Relaxed structures: Fm-3m Cu(110) on Fm-3m PbF2(110)

8 cells of Cu(110) on 3 of PbF2(110), with [001] along [1-1-2]; the film is strained by +1.1% and +1.1% in the plane and −0.6% along its normal. The learned potential PET-MAD placed the film on the substrate, for up to three pairs of terminations. DFT then relaxed up to 6 Å on each side of the interface, with the rest of the substrate held and the rest of the film rigid, and the same atoms of each slab alone.

The interface (Cu80F54Pb27), relaxed in r2SCAN+rVV10:
161
Lattice="4.1675 5.8937 0 -8.335 5.8937 0 0 0 43.2" pbc="T T F"
F -6.251 4.497 6.733
F -2.084 4.497 6.733
F 2.084 4.497 6.733
Pb -4.185 5.891 6.691
Pb -0.018 5.891 6.691
Pb 4.15 5.891 6.691
F -6.249 7.282 6.755
F -2.082 7.282 6.755
F 2.086 7.282 6.755
F -0.001 1.4 8.595
Pb -2.087 2.947 8.571
Pb 2.08 2.947 8.571
F -4.171 4.49 8.59
F -0.004 4.49 8.59
F -4.168 7.294 8.595
F -0.001 7.294 8.595
Pb -2.087 8.841 8.571
F -4.171 10.384 8.59
F -6.248 4.429 10.801
F -2.081 4.429 10.801
F 2.087 4.429 10.801
Pb -4.172 5.891 10.816
Pb -0.005 5.891 10.816
Pb 4.163 5.891 10.816
F -6.252 7.351 10.809
F -2.084 7.351 10.809
F 2.083 7.351 10.809
F 0 1.473 12.873
Pb -2.084 2.947 12.873
Pb 2.084 2.947 12.873
F -4.168 4.42 12.873
F 0 4.42 12.873
F -4.168 7.367 12.873
F 0 7.367 12.873
Pb -2.084 8.841 12.873
F -4.168 10.314 12.873
Pb 0 0 14.957
F -2.084 1.473 14.957
F -6.251 4.42 14.957
F -2.084 4.42 14.957
F 2.084 4.42 14.957
Pb -4.167 5.894 14.957
Pb 0 5.894 14.957
F -6.251 7.367 14.957
F -2.084 7.367 14.957
F 0 1.473 17.041
Pb -2.084 2.947 17.041
Pb 2.084 2.947 17.041
F -4.168 4.42 17.041
F 0 4.42 17.041
F -4.168 7.367 17.041
F 0 7.367 17.041
Pb -2.084 8.841 17.041
F -4.168 10.314 17.041
F -2.069 1.468 19.135
F -2.067 4.448 19.06
Pb -4.154 5.891 19.081
Pb -0.016 5.895 19.08
Pb 4.165 5.892 19.148
F -2.103 7.338 19.059
F -2.1 10.32 19.134
F 2.077 4.383 19.155
F -6.248 7.402 19.156
F 0.066 1.479 21.227
Pb -2.059 2.886 21.237
F -4.123 4.402 21.18
F 0.03 4.464 21.209
F -4.201 7.324 21.208
F -0.049 7.386 21.176
Pb -2.113 8.902 21.236
F -4.236 10.304 21.228
Pb 2.081 2.946 21.268
F -6.196 4.687 22.905
F 2.021 7.103 22.908
Pb -4.144 5.878 23.115
Pb -0.032 5.913 23.114
F -1.997 4.181 23.409
F 1.88 4.467 23.425
Pb 4.163 5.894 23.364
F -6.061 7.32 23.424
F -2.184 7.611 23.41
Cu -2.115 3.701 25.39
Cu -2.08 8.094 25.389
Cu -0.001 2.25 25.549
Cu 2.03 5.069 25.458
Cu -6.224 6.727 25.458
Cu -4.193 9.543 25.55
Cu -4.205 5.149 25.673
Cu 0.011 6.645 25.672
Cu -2.068 1.482 26.638
Cu 4.153 5.898 26.588
Cu -2.127 10.314 26.638
Cu 2.069 2.951 26.729
Cu -0.041 4.418 26.694
Cu -2.097 5.898 26.696
Cu -4.155 7.377 26.695
Cu -0.014 8.844 26.682
Cu -2.112 3.68 27.876
Cu 2.068 5.184 27.896
Cu -6.268 6.615 27.896
Cu -2.087 8.119 27.876
Cu -0.013 2.203 27.958
Cu -4.189 5.159 28.021
Cu -0.011 6.639 28.021
Cu -4.186 9.596 27.958
Cu -2.094 1.489 29.182
Cu 2.066 2.953 29.201
Cu -0.019 4.413 29.196
Cu -2.101 5.9 29.2
Cu 4.15 5.9 29.167
Cu -4.183 7.387 29.196
Cu -0.017 8.847 29.203
Cu -2.108 10.311 29.183
Cu -0.018 2.208 30.445
Cu -2.103 3.692 30.425
Cu 2.066 5.17 30.423
Cu -6.27 6.632 30.423
Cu -2.102 8.11 30.425
Cu -4.187 9.593 30.445
Cu -4.19 5.167 30.461
Cu -0.014 6.635 30.461
Cu 2.065 2.954 31.702
Cu -0.019 4.428 31.702
Cu -2.103 5.901 31.702
Cu 4.148 5.901 31.702
Cu -4.187 7.375 31.702
Cu 2.065 7.375 31.702
Cu -0.019 8.848 31.702
Cu -2.103 10.322 31.702
Cu -0.019 2.217 32.929
Cu -2.102 3.69 32.929
Cu -4.186 5.164 32.929
Cu 2.065 5.164 32.929
Cu -6.27 6.637 32.929
Cu -0.019 6.637 32.929
Cu -2.102 8.111 32.929
Cu -4.186 9.584 32.929
Cu 2.067 2.952 34.153
Cu -0.016 4.426 34.153
Cu -2.1 5.899 34.153
Cu 4.151 5.899 34.153
Cu -4.184 7.372 34.153
Cu 2.067 7.372 34.153
Cu -0.016 8.846 34.153
Cu -2.1 10.319 34.153
Cu -0.018 2.213 35.447
Cu -2.101 3.686 35.447
Cu -4.185 5.159 35.447
Cu 2.066 5.159 35.447
Cu -6.269 6.633 35.447
Cu -0.018 6.633 35.447
Cu -2.101 8.106 35.447
Cu -4.185 9.58 35.447
Cu 2.065 2.949 36.562
Cu -0.019 4.422 36.562
Cu -2.103 5.896 36.562
Cu 4.148 5.896 36.562
Cu -4.187 7.369 36.562
Cu 2.065 7.369 36.562
Cu -0.019 8.842 36.562
Cu -2.103 10.316 36.562

The strained slab of Fm-3m Cu(110) alone (Cu80), relaxed in r2SCAN+rVV10:
80
Lattice="4.1675 5.8937 0 -8.335 5.8937 0 0 0 24" pbc="T T F"
Cu -0.024 2.218 6.45
Cu -2.108 3.692 6.45
Cu -4.192 5.165 6.45
Cu 2.059 5.165 6.45
Cu -6.276 6.639 6.45
Cu -0.024 6.639 6.45
Cu -2.108 8.112 6.45
Cu -4.192 9.585 6.45
Cu 2.059 2.955 7.572
Cu -0.024 4.429 7.572
Cu -2.108 5.902 7.572
Cu 4.143 5.902 7.572
Cu -4.192 7.375 7.572
Cu 2.059 7.375 7.572
Cu -0.024 8.849 7.572
Cu -2.108 10.322 7.572
Cu -0.025 2.219 8.862
Cu -2.108 3.692 8.862
Cu -4.192 5.166 8.862
Cu 2.059 5.166 8.862
Cu -6.276 6.639 8.862
Cu -0.024 6.639 8.862
Cu -2.108 8.113 8.862
Cu -4.192 9.586 8.862
Cu 2.059 2.956 10.1
Cu -0.025 4.429 10.1
Cu -2.108 5.903 10.1
Cu 4.143 5.903 10.1
Cu -4.192 7.376 10.1
Cu 2.059 7.376 10.1
Cu -0.025 8.85 10.1
Cu -2.108 10.323 10.1
Cu -0.025 2.22 11.363
Cu -2.109 3.693 11.363
Cu -4.193 5.167 11.363
Cu 2.058 5.167 11.363
Cu -6.276 6.64 11.363
Cu -0.025 6.64 11.363
Cu -2.109 8.114 11.363
Cu -4.193 9.587 11.363
Cu 2.058 2.957 12.619
Cu -0.026 4.43 12.619
Cu -2.109 5.904 12.619
Cu 4.142 5.904 12.619
Cu -4.193 7.377 12.619
Cu 2.058 7.377 12.619
Cu -0.026 8.851 12.619
Cu -2.109 10.324 12.619
Cu -0.025 2.219 13.846
Cu -2.109 3.693 13.846
Cu -4.193 5.166 13.846
Cu 2.059 5.166 13.846
Cu -6.276 6.64 13.846
Cu -0.025 6.64 13.846
Cu -2.109 8.113 13.846
Cu -4.193 9.586 13.846
Cu 2.061 2.955 15.07
Cu -0.023 4.428 15.07
Cu -2.107 5.901 15.07
Cu 4.145 5.901 15.07
Cu -4.19 7.375 15.07
Cu 2.061 7.375 15.07
Cu -0.023 8.848 15.07
Cu -2.107 10.322 15.07
Cu -0.024 2.215 16.365
Cu -2.108 3.688 16.365
Cu -4.192 5.162 16.365
Cu 2.06 5.162 16.365
Cu -6.275 6.635 16.365
Cu -0.024 6.635 16.365
Cu -2.108 8.109 16.365
Cu -4.192 9.582 16.365
Cu 2.058 2.951 17.479
Cu -0.026 4.425 17.479
Cu -2.109 5.898 17.479
Cu 4.142 5.898 17.479
Cu -4.193 7.371 17.479
Cu 2.058 7.371 17.479
Cu -0.026 8.845 17.479
Cu -2.109 10.318 17.479
